Relaxed point defects in CdMg3Te4Sb4Sc4 (P4/mmm)

Each is one defect in a periodic cell, named by the atoms that it adds and removes. Nearby atoms may have rearranged, and its site needn't be the most stable one. Unless it was free, the lattice is the bulk crystal's, which may come from another functional.

One interstitial H atom (Cd2HMg6Sb8Sc8Te8), relaxed in r2SCAN+rVV10 with the lattice free:
33
Lattice="8.302 -0.0001 5.969 -0.0072 8.3826 5.9789 -8.3165 0.0001 5.9888" pbc="T T T"
Cd 0.032 0.054 0.354
Sb -0.02 0.054 3.22
Mg -4.182 0.054 5.914
Mg 4.123 0.054 5.939
Mg -0.019 4.247 5.923
Te -2.11 2.158 6.01
Te 2.111 2.206 5.983
Mg -4.135 4.241 6.111
Mg 4.174 4.25 6.101
Cd 0.047 0.054 6.282
Sb -4.221 0.054 8.929
Sb 4.061 0.054 8.921
Sb -0.055 4.279 8.923
Sc 6.177 2.126 8.967
Sc -6.261 2.17 8.975
Sc -2.129 2.193 8.976
Sc 2.072 2.274 8.957
Sc -6.237 6.217 8.967
Sc 2.049 6.321 8.965
Sc 6.181 6.298 8.966
Sc -2.132 6.365 8.977
H -1.746 0.054 9.077
Sb -4.159 4.238 9.071
Sb 4.151 4.253 9.061
Sb 0.135 0.054 9.218
Mg -0.026 4.244 11.902
Te 6.187 6.33 11.947
Te -2.122 2.161 11.957
Te 2.103 2.202 11.96
Te -6.206 6.289 11.97
Te -2.117 6.333 11.989
Te 2.104 6.285 11.961
Sb -0.062 4.212 14.902
